Relaxed structures: Fm-3m PtIn2(111) on P63/mmc Cd(0001)

3 cells of PtIn2(111) on 7 of Cd(0001), with [1-21] along [5-4-10]; the film is strained by +0.8% and +0.8% in the plane and −0.9% along its normal. The learned potential PET-MAD placed the film on the substrate, for up to three pairs of terminations. DFT then relaxed up to 6 Å on each side of the interface, with the rest of the substrate held and the rest of the film rigid, and the same atoms of each slab alone.

The interface (35 Cd, 24 In and 12 Pt atoms), relaxed in r2SCAN+rVV10:
71
Lattice="-1.4905 7.7446 0 -5.9618 -5.1631 0 0 0 40.32" pbc="T T F"
Cd -5.966 -1.722 7.083
Cd -2.986 -1.722 7.083
Cd -4.476 0.86 7.083
Cd -1.495 0.86 7.083
Cd -5.966 3.441 7.083
Cd -2.985 3.441 7.083
Cd -1.495 6.023 7.083
Cd -5.965 -3.441 9.895
Cd -4.474 -0.859 9.895
Cd -1.493 -0.859 9.895
Cd -5.965 1.722 9.895
Cd -2.984 1.722 9.895
Cd -4.474 4.304 9.895
Cd -1.493 4.304 9.895
Cd -5.962 -1.721 12.617
Cd -2.981 -1.721 12.617
Cd -4.471 0.86 12.617
Cd -1.49 0.861 12.617
Cd -5.962 3.442 12.617
Cd -2.981 3.442 12.617
Cd -1.49 6.024 12.617
Cd -4.489 -0.894 15.288
Cd -1.449 -0.817 15.325
Cd -2.894 1.696 15.293
Cd -5.956 1.766 15.268
Cd -1.416 4.233 15.309
Cd -4.526 4.287 15.305
Cd -5.939 -3.451 16.297
Cd -3.037 -1.733 17.869
Cd -4.466 0.857 17.941
Cd -2.941 3.415 17.877
Cd -1.453 6.068 17.87
Cd -6.146 -1.596 18.809
Cd -1.527 0.638 18.811
Cd -5.731 3.499 18.802
In -3.937 -1.702 20.79
In -6.971 1.681 20.804
In -2.515 2.608 20.798
Pt -6.445 -0.872 21.587
Pt -1.981 0.015 21.596
Pt -4.977 3.438 21.576
In -5.966 -3.434 22.494
In -4.486 0.865 22.487
In -2.994 5.165 22.488
In -6.503 -0.854 24.344
In -2.022 0.004 24.341
In -5.002 3.445 24.34
Pt -6.025 -3.431 25.219
Pt -4.532 0.872 25.213
Pt -3.047 5.175 25.216
In -4.049 -1.706 26.092
In -7.03 1.736 26.092
In -2.559 2.596 26.092
In -6.036 -3.427 27.952
In -4.546 0.876 27.952
In -3.055 5.178 27.952
Pt -4.049 -1.706 28.85
Pt -7.03 1.736 28.85
Pt -2.559 2.596 28.85
In -6.535 -0.848 29.738
In -2.064 0.013 29.738
In -5.045 3.455 29.738
In -4.052 -1.711 31.6
In -7.033 1.731 31.6
In -2.561 2.592 31.6
Pt -6.535 -0.851 32.492
Pt -2.063 0.009 32.492
Pt -5.044 3.452 32.492
In -6.038 -3.432 33.298
In -4.548 0.87 33.298
In -3.058 5.173 33.298

The strained slab of Fm-3m PtIn2(111) alone (24 In and 12 Pt atoms), relaxed in r2SCAN+rVV10:
36
Lattice="-1.4905 7.7446 0 -5.9618 -5.1631 0 0 0 25.6" pbc="T T F"
In -3.969 -1.729 6.511
In -6.95 1.713 6.511
In -2.479 2.574 6.511
Pt -6.44 -0.873 7.359
Pt -1.969 -0.012 7.359
Pt -4.95 3.43 7.359
In -5.951 -3.451 8.212
In -4.46 0.851 8.212
In -2.97 5.154 8.212
In -6.444 -0.871 10.099
In -1.973 -0.011 10.099
In -4.954 3.432 10.099
Pt -5.963 -3.448 10.961
Pt -4.472 0.855 10.961
Pt -2.982 5.158 10.961
In -3.982 -1.724 11.862
In -6.963 1.718 11.862
In -2.491 2.578 11.862
In -5.969 -3.445 13.722
In -4.478 0.858 13.722
In -2.988 5.16 13.722
Pt -3.982 -1.725 14.62
Pt -6.963 1.717 14.62
Pt -2.491 2.578 14.62
In -6.468 -0.866 15.508
In -1.997 -0.006 15.508
In -4.978 3.436 15.508
In -3.984 -1.729 17.37
In -6.965 1.713 17.37
In -2.494 2.574 17.37
Pt -6.467 -0.869 18.261
Pt -1.996 -0.009 18.261
Pt -4.977 3.433 18.261
In -5.971 -3.451 19.068
In -4.481 0.852 19.068
In -2.99 5.154 19.068
